Relaxed structures: Ag3In with Ga on 2 of 5 In sites

The cell and atoms relaxed within their starting symmetry. The learned potential PET-MAD chose the sites of any additives.

The crystal (Ag15Ga2In3), relaxed in r2SCAN:
{"group": "C2/m", "cell": {"a": 17.332, "b": 5.896, "c": 7.197, "beta": 104.54}, "sites": [["Ag", "2b", 0, 0.5, 0], ["Ag", "4f", 0.25, 0.25, 0.5], ["Ag", "4i", 0.1013, 0, 0.399], ["Ag", "4i", 0.2004, 0.5, 0.7986], ["Ag", "8j", 0.053, 0.2463, 0.7009], ["Ag", "8j", 0.1541, 0.2503, 0.0957], ["Ga", "4i", 0.2003, 0, 0.7959], ["In", "2a", 0, 0, 0], ["In", "4i", 0.0987, 0.5, 0.3947]]}
